Relaxed surfaces of GaPbF7 (Imma)

Miller indices refer to the conventional cell with roughly a = 7.2 Å, b = 11.2 Å, c = 6.6 Å. A slab's termination, or an adsorbate's site, needn't be the most stable one. Unless it was free, the lattice is the bulk crystal's, which may come from another functional.

A (100) slab (56 F, 8 Ga and 8 Pb atoms), relaxed in r2SCAN+rVV10:
72
Lattice="6.5269 0 0 0 11.4651 0 0 0 28.9074" pbc="T T F"
F 1.522 4.96 6.28
F 0.786 0.677 7.56
F 5.61 3.359 7.638
F 5.648 6.345 7.797
Pb 0.557 4.638 7.971
F 0.602 9.299 8.318
F 1.42 6.574 8.629
Ga 6.443 7.696 8.775
F 1.968 3.332 8.901
F 4.66 0.044 9.052
F 4.75 8.51 9.083
Pb 0.099 11.422 9.278
F 0.131 4.543 10.078
F 1.944 11.256 10.129
F 0.151 1.884 10.299
F 6.32 7.405 10.585
Ga 1.389 3.234 10.756
F 6.126 9.974 10.784
Ga 4.842 8.598 11
F 2.62 4.61 11.115
F 3.615 7.178 11.086
F 2.715 2.007 11.167
F 3.421 9.721 11.298
F 4.822 0.559 12.153
Pb 2.908 0.133 12.307
F 0.738 3.301 12.519
F 1.035 11.161 12.705
Pb 3.081 5.934 12.773
F 1.179 6.401 12.78
F 5.273 8.466 12.792
F 4.985 5.478 12.856
F 2.538 1.678 13.798
F 3.518 10.211 13.938
F 2.757 4.264 14.06
F 3.246 7.545 14.21
Ga 1.34 3.061 14.308
Ga 4.605 8.794 14.542
F 6.509 1.811 14.639
F 6.022 9.996 14.79
F 0.252 4.478 14.911
F 5.802 7.41 15.051
F 1.723 11.211 15.993
Pb 6.346 0.201 16.078
F 4.443 0.667 16.071
F 2.009 2.733 16.057
F 4.297 5.429 16.145
F 4.004 9.034 16.331
Pb 6.171 5.865 16.543
F 1.558 6.29 16.695
F 0.157 3.987 17.551
F 5.979 7.739 17.682
F 5.886 10.342 17.736
F 0.354 1.445 17.765
Ga 1.579 2.866 17.849
F 2.861 4.242 18.065
Ga 4.653 8.966 18.094
F 3.057 1.674 18.264
F 3.415 7.616 18.549
F 5.207 5.523 18.72
F 3.395 10.276 18.77
Pb 3.363 5.689 19.571
F 1.487 2.779 19.767
F 1.396 5.778 19.798
F 5.229 9.064 19.95
Ga 3.18 1.964 20.074
F 4.683 0.84 20.222
F 3.867 3.566 20.531
Pb 3.817 10.369 20.877
F 2.382 0.611 21.049
F 2.341 9.091 21.204
F 4.05 6.411 21.289
F 4.777 10.69 22.572

A (110) slab (56 F, 8 Ga and 8 Pb atoms), relaxed in r2SCAN+rVV10 with the first 30 atoms held:
72
Lattice="7.5253 0 0 1.8643 11.7625 0 0 0 26.6677" pbc="T T F"
F 2.074 4.254 11.387
F 6.769 10.136 11.387
F 4.947 3.869 11.593
F 2.117 9.75 11.593
Ga 1.467 2.517 11.803
Pb 3.814 5.457 11.803
Ga 6.162 8.398 11.803
Pb 8.509 11.339 11.803
F 5.512 1.165 12.013
F 2.681 7.046 12.013
F 0.86 0.779 12.219
F 5.554 6.661 12.219
F 7.585 3.285 12.799
F 4.755 9.166 12.799
F 2.565 2.466 13.334
F 7.26 8.347 13.334
F 3.487 4.934 13.869
F 8.182 10.816 13.869
F 4.947 2.746 14.449
F 2.116 8.628 14.449
F 6.438 5.233 14.655
F 3.607 11.114 14.655
Ga 3.21 3.356 14.865
Pb 6.973 3.356 14.865
Pb 4.142 9.237 14.865
Ga 7.905 9.237 14.865
F 7.507 1.479 15.075
F 4.677 7.36 15.075
F 1.473 3.965 15.281
F 6.168 9.846 15.281
F 3.672 7.686 7.232
F 5.498 0.896 7.685
F 7.176 3.08 7.678
F 3.313 3.149 7.866
F 6.167 7.228 8.244
F 7.942 9.47 8.159
F 1.395 1.117 8.382
F 1.225 5.766 8.525
Pb 3.594 1.406 8.736
Pb 8.243 7.633 8.736
Ga 7.005 1.731 8.767
Ga 4.365 7.522 8.817
F 5.451 11.239 9.177
F 2.636 8.083 9.516
F 6.927 0.065 9.73
F 5.341 2.251 9.667
F 4.205 5.91 9.68
F 5.071 8.49 10.227
F 7.835 2.553 10.332
F 7.542 7.627 10.734
F 2.861 1.819 10.754
F 7.627 7.602 15.83
F 2.865 1.859 15.925
F 3.898 4.311 16.41
F 8.518 10.026 16.428
F 3.525 9.347 16.931
F 0.847 0.158 17.016
F 6.473 3.342 16.993
F 5.932 11.427 17.309
F 5.861 5.831 17.419
Pb 2.661 0.894 17.885
Ga 5.017 4.078 17.874
Pb 7.454 7.179 17.886
Ga 2.205 10.312 17.934
F 1.054 5.58 18.091
F 4.309 2.359 18.201
F 1.611 8.368 18.365
F 6.14 8.531 18.41
F 1.607 2.273 18.8
F 3.74 10.926 19.004
F 8.524 10.86 19.06
F 4.903 4.636 19.506

A (110) slab (84 F, 12 Ga and 12 Pb atoms), relaxed in r2SCAN+rVV10 with the first 42 atoms held:
108
Lattice="7.5253 0 0 1.8643 11.7625 0 0 0 32.7915" pbc="T T F"
F 7.585 3.285 12.799
F 4.755 9.166 12.799
F 2.565 2.466 13.334
F 7.26 8.347 13.334
F 3.487 4.934 13.869
F 8.182 10.816 13.869
F 4.947 2.746 14.449
F 2.116 8.628 14.449
F 6.438 5.233 14.655
F 3.607 11.114 14.655
Ga 3.21 3.356 14.865
Pb 6.973 3.356 14.865
Pb 4.142 9.237 14.865
Ga 7.905 9.237 14.865
F 7.507 1.479 15.075
F 4.677 7.36 15.075
F 1.473 3.965 15.281
F 6.168 9.846 15.281
F 2.933 1.777 15.861
F 7.628 7.658 15.861
F 3.855 4.245 16.396
F 8.55 10.127 16.396
F 6.36 3.426 16.931
F 3.529 9.308 16.931
F 0.866 0.051 17.511
F 5.561 5.932 17.511
F 0.908 5.547 17.717
F 5.603 11.428 17.717
Pb 2.606 1.254 17.927
Ga 4.953 4.195 17.927
Pb 7.301 7.135 17.927
Ga 2.123 10.076 17.927
F 1.473 2.843 18.137
F 6.167 8.724 18.137
F 4.346 2.457 18.343
F 1.515 8.338 18.343
F 3.546 4.963 18.923
F 8.241 10.844 18.923
F 6.051 4.144 19.458
F 3.221 10.025 19.458
F 2.279 0.731 19.993
F 6.974 6.612 19.993
F 3.737 7.631 7.255
F 5.506 0.925 7.673
F 7.101 3.158 7.749
F 3.326 3.154 7.845
F 8.003 9.42 8.084
F 6.225 7.173 8.293
F 1.348 1.163 8.36
F 1.279 5.741 8.603
Pb 3.574 1.406 8.704
Ga 6.973 1.745 8.76
Ga 4.419 7.497 8.849
Pb 8.294 7.615 8.768
F 5.4 11.234 9.096
F 2.688 8.083 9.529
F 6.913 0.086 9.748
F 5.299 2.181 9.729
F 4.24 5.881 9.707
F 5.119 8.556 10.188
F 7.794 2.541 10.35
F 2.848 1.815 10.724
F 7.6 7.708 10.75
F 2.118 4.272 11.354
F 6.8 10.173 11.379
F 2.094 9.79 11.609
F 5.105 3.906 11.748
Ga 1.465 2.519 11.764
Pb 3.875 5.412 11.833
Ga 6.177 8.473 11.801
Pb 8.544 11.424 11.831
F 2.749 7.007 12.015
F 5.594 6.718 12.086
F 0.93 0.768 12.252
F 5.519 1.179 12.258
F 5.614 10.304 20.518
F 5.309 1.044 20.667
F 2.259 6.842 20.748
F 0.79 4.383 20.762
Pb 2.859 4.987 20.942
F 3.361 3.103 20.992
Ga 6.589 5.082 21.033
Ga 3.897 10.906 20.97
Pb 7.619 10.924 20.994
F 8.09 9.032 21.246
F 4.852 5.767 21.346
F 2.143 11.388 21.416
F 3.682 9.24 21.94
F 6.095 3.635 22.091
F 4.458 11.717 22.533
F 7.284 6.03 22.582
F 6.96 11.067 23.039
F 4.264 1.869 23.125
F 2.42 4.986 23.081
F 7.407 1.347 23.267
F 1.833 7.473 23.526
Pb 6.082 2.581 24.008
Ga 0.963 5.734 23.964
Pb 3.409 8.851 23.983
Ga 3.767 0.252 24.052
F 7.774 4.001 24.241
F 4.548 7.278 24.275
F 2.067 10.198 24.449
F 5.054 10.091 24.502
F 5.098 3.922 25.046
F 2.547 0.835 25.15
F 5.302 0.848 25.118
F 8.402 6.244 25.612
